Relaxed structures: Fm-3m NaF(100) on Cmc21 K2S3(010)

5 cells of NaF(100) on 1 of K2S3(010), with [031] along [100]; the film is strained by +2.2% and +1.2% in the plane and −0.4% along its normal. The learned potential PET-MAD placed the film on the substrate, for up to three pairs of terminations. DFT then relaxed up to 6 Å on each side of the interface, with the rest of the substrate held and the rest of the film rigid, and the same atoms of each slab alone.

The interface (40 F, 16 K, 40 Na and 24 S atoms), relaxed in r2SCAN+rVV10:
120
Lattice="7.2722 0 0 0 7.3464 0 0 0 50.4" pbc="T T F"
K 7.259 7.215 7.077
K 3.628 2.218 7.23
S 1.964 4.879 7.677
S 5.305 4.864 7.685
S 3.638 6.049 8.113
S 7.269 2.369 9.03
S 1.675 1.192 9.476
S 5.589 1.197 9.472
K 0.001 5.654 10.073
K 3.631 3.748 10.346
K 3.636 0.01 11.814
K 0 2.042 12.114
S 1.663 4.859 12.662
S 5.609 4.859 12.662
S 0 6.037 13.113
S 3.636 2.363 13.983
S 1.973 1.186 14.434
S 5.3 1.186 14.434
K 3.636 5.715 14.982
K 0 3.683 15.282
K 0 0.01 16.75
K 3.636 2.042 17.049
S 1.973 4.859 17.598
S 5.3 4.859 17.598
S 3.636 6.037 18.049
S 0 2.363 18.919
S 1.663 1.186 19.37
S 5.609 1.186 19.37
K 0 5.715 19.918
K 3.636 3.713 20.185
K 3.627 0.115 21.763
K 0.029 1.96 21.995
S 1.669 4.873 22.505
S 5.59 4.859 22.494
S 7.26 6.043 22.965
S 3.632 2.343 24.121
S 5.308 1.115 24.363
S 1.95 1.165 24.539
K 3.638 5.719 24.808
K 7.24 3.619 24.903
Na 5.474 0.934 27.229
F 1.815 4.612 27.159
F 6.285 3.216 27.321
F 4.671 5.967 27.277
Na 1.2 2.264 27.366
Na 4.013 3.742 27.377
Na 2.504 6.913 27.401
F 0.335 0.17 27.517
Na 6.911 5.42 27.47
F 3.35 1.643 27.574
Na 6.207 3.106 29.627
Na 1.838 4.587 29.615
Na 4.732 6.072 29.623
Na 0.37 0.201 29.715
F 5.479 0.912 29.664
Na 3.312 1.644 29.735
F 1.122 2.405 29.664
F 4.021 3.872 29.651
F 6.924 5.319 29.681
F 2.55 6.773 29.673
Na 5.475 0.916 31.943
Na 1.109 2.398 31.942
F 6.197 3.118 31.936
Na 4.022 3.866 31.932
F 1.838 4.59 31.935
Na 6.926 5.32 31.939
F 4.747 6.064 31.937
Na 2.564 6.784 31.945
F 0.386 0.187 31.963
F 3.291 1.653 31.968
Na 0.383 0.184 34.222
F 5.474 0.919 34.222
Na 3.292 1.653 34.222
F 1.11 2.388 34.222
Na 6.201 3.122 34.222
F 4.019 3.857 34.222
Na 1.837 4.592 34.222
F 6.928 5.326 34.222
Na 4.746 6.061 34.222
F 2.565 6.796 34.222
F 0.383 0.184 36.486
Na 5.474 0.919 36.486
F 3.292 1.653 36.486
Na 1.11 2.388 36.486
F 6.201 3.122 36.486
Na 4.019 3.857 36.486
F 1.837 4.592 36.486
Na 6.928 5.326 36.486
F 4.746 6.061 36.486
Na 2.565 6.796 36.486
Na 0.383 0.184 38.751
F 5.474 0.919 38.751
Na 3.292 1.653 38.751
F 1.11 2.388 38.751
Na 6.201 3.122 38.751
F 4.019 3.857 38.751
Na 1.837 4.592 38.751
F 6.928 5.326 38.751
Na 4.746 6.061 38.751
F 2.565 6.796 38.751
F 0.389 0.188 41.028
Na 5.48 0.922 41.032
F 3.298 1.657 41.028
Na 1.117 2.392 41.032
F 6.207 3.126 41.028
Na 4.025 3.861 41.032
F 1.844 4.596 41.028
Na 6.934 5.33 41.032
F 4.753 6.065 41.028
Na 2.571 6.8 41.032
Na 0.384 0.183 43.295
F 5.474 0.919 43.328
Na 3.292 1.652 43.295
F 1.111 2.388 43.328
Na 6.201 3.122 43.295
F 4.02 3.857 43.328
Na 1.838 4.591 43.295
F 6.929 5.327 43.328
Na 4.747 6.06 43.295
F 2.566 6.796 43.328

The strained slab of Fm-3m NaF(100) alone (40 F and 40 Na atoms), relaxed in r2SCAN+rVV10:
80
Lattice="7.2722 0 0 0 7.3464 0 0 0 30.24" pbc="T T F"
F 0.385 0.186 7.147
F 3.293 1.656 7.147
F 6.202 3.125 7.147
F 1.839 4.594 7.147
F 4.748 6.063 7.147
Na 5.475 0.921 7.182
Na 1.112 2.39 7.182
Na 4.021 3.859 7.182
Na 6.93 5.329 7.182
Na 2.566 6.798 7.182
Na 0.384 0.186 9.442
F 5.475 0.921 9.447
Na 3.293 1.655 9.442
F 1.111 2.391 9.447
Na 6.202 3.125 9.442
F 4.02 3.86 9.447
Na 1.839 4.594 9.442
F 6.929 5.329 9.447
Na 4.748 6.063 9.442
F 2.566 6.799 9.447
F 0.385 0.187 11.716
Na 5.475 0.921 11.716
F 3.294 1.657 11.716
Na 1.112 2.39 11.716
F 6.202 3.126 11.716
Na 4.021 3.86 11.716
F 1.839 4.595 11.716
Na 6.929 5.329 11.716
F 4.748 6.064 11.716
Na 2.566 6.798 11.716
Na 0.385 0.187 13.987
F 5.475 0.921 13.987
Na 3.293 1.656 13.987
F 1.112 2.39 13.987
Na 6.202 3.125 13.987
F 4.021 3.86 13.987
Na 1.839 4.594 13.987
F 6.93 5.329 13.987
Na 4.748 6.064 13.987
F 2.566 6.798 13.987
F 0.385 0.187 16.252
Na 5.475 0.921 16.252
F 3.293 1.656 16.252
Na 1.112 2.39 16.252
F 6.202 3.125 16.252
Na 4.021 3.86 16.252
F 1.839 4.594 16.252
Na 6.93 5.329 16.252
F 4.748 6.064 16.252
Na 2.566 6.798 16.252
Na 0.385 0.187 18.517
F 5.475 0.921 18.517
Na 3.293 1.656 18.517
F 1.112 2.39 18.517
Na 6.202 3.125 18.517
F 4.021 3.86 18.517
Na 1.839 4.594 18.517
F 6.93 5.329 18.517
Na 4.748 6.064 18.517
F 2.566 6.798 18.517
F 0.391 0.191 20.793
Na 5.481 0.925 20.798
F 3.3 1.66 20.793
Na 1.118 2.395 20.798
F 6.208 3.129 20.793
Na 4.027 3.864 20.798
F 1.845 4.598 20.793
Na 6.936 5.333 20.798
F 4.754 6.068 20.793
Na 2.573 6.802 20.798
Na 0.385 0.186 23.061
F 5.476 0.921 23.093
Na 3.294 1.655 23.061
F 1.113 2.391 23.093
Na 6.203 3.124 23.061
F 4.022 3.86 23.093
Na 1.84 4.594 23.061
F 6.931 5.329 23.093
Na 4.748 6.063 23.061
F 2.567 6.798 23.093

The interface (40 F, 16 K, 40 Na and 24 S atoms), relaxed in r2SCAN+rVV10:
120
Lattice="7.2722 0 0 0 7.3464 0 0 0 50.4" pbc="T T F"
S 0.013 2.17 6.665
S 1.71 1.093 7.196
S 5.565 1.124 7.177
K 7.266 5.798 7.476
K 3.621 3.394 8.094
K 3.641 7.344 9.515
K 0.001 2.008 9.718
S 5.591 4.847 10.156
S 1.674 4.85 10.158
S 7.267 6.008 10.621
S 3.635 2.368 11.571
S 1.973 1.186 12.022
S 5.3 1.186 12.022
K 3.636 5.715 12.57
K 0 3.683 12.87
K 0 0.01 14.337
K 3.636 2.042 14.637
S 1.973 4.859 15.186
S 5.3 4.859 15.186
S 3.636 6.037 15.636
S 0 2.363 16.507
S 1.663 1.186 16.957
S 5.609 1.186 16.957
K 0 5.715 17.506
K 3.636 3.683 17.806
K 3.636 0.01 19.273
K 0 2.042 19.573
S 1.663 4.859 20.121
S 5.609 4.859 20.121
S 0 6.054 20.559
S 3.649 2.303 21.634
S 1.948 1.168 22.099
S 5.348 1.171 22.118
K 3.627 5.698 22.336
K 0.032 3.748 22.663
K 3.688 2.119 24.802
S 5.326 4.852 24.885
K 0.013 7.319 24.852
S 1.933 4.859 25.054
S 3.647 6.022 25.232
F 1.505 0.735 27.519
F 4.4 2.123 27.571
Na 5.205 4.445 27.717
Na 2.239 3.002 27.791
Na 0.877 5.755 27.774
F 6.008 6.695 27.755
Na 3.726 7.242 27.815
Na 6.617 1.508 27.884
F 0.06 3.613 27.895
F 3.041 5.084 28.055
Na 1.542 0.706 30.037
Na 4.449 2.204 30.036
F 3.733 0.013 30.072
F 6.631 1.45 30.096
F 2.27 2.877 30.084
Na 0.101 3.667 30.116
F 5.203 4.381 30.084
F 0.827 5.876 30.088
Na 5.918 6.584 30.06
Na 3.016 5.112 30.181
F 1.549 0.712 32.355
Na 6.639 1.448 32.362
F 4.461 2.192 32.354
Na 2.279 2.904 32.367
F 0.105 3.657 32.376
Na 5.195 4.386 32.368
F 3.006 5.123 32.394
Na 0.819 5.867 32.369
F 5.908 6.591 32.358
Na 3.735 7.342 32.358
Na 1.552 0.716 34.644
F 6.642 1.451 34.644
Na 4.461 2.186 34.644
F 2.279 2.92 34.644
Na 0.097 3.655 34.644
F 5.188 4.389 34.644
Na 3.006 5.124 34.644
F 0.825 5.859 34.644
Na 5.915 6.593 34.644
F 3.733 7.328 34.644
F 1.552 0.716 36.909
Na 6.642 1.451 36.909
F 4.461 2.186 36.909
Na 2.279 2.92 36.909
F 0.097 3.655 36.909
Na 5.188 4.389 36.909
F 3.006 5.124 36.909
Na 0.825 5.859 36.909
F 5.915 6.593 36.909
Na 3.733 7.328 36.909
Na 1.552 0.716 39.174
F 6.642 1.451 39.174
Na 4.461 2.186 39.174
F 2.279 2.92 39.174
Na 0.097 3.655 39.174
F 5.188 4.389 39.174
Na 3.006 5.124 39.174
F 0.825 5.859 39.174
Na 5.915 6.593 39.174
F 3.733 7.328 39.174
F 1.558 0.72 41.45
Na 6.649 1.455 41.455
F 4.467 2.189 41.45
Na 2.285 2.924 41.455
F 0.103 3.659 41.45
Na 5.194 4.394 41.455
F 3.012 5.128 41.45
Na 0.831 5.863 41.455
F 5.921 6.597 41.45
Na 3.74 7.332 41.455
Na 1.552 0.715 43.718
Na 4.461 2.185 43.718
Na 0.098 3.654 43.718
Na 3.007 5.123 43.718
Na 5.916 6.592 43.718
F 6.643 1.451 43.751
F 2.28 2.92 43.751
F 5.189 4.39 43.751
F 0.826 5.859 43.751
F 3.734 7.328 43.751
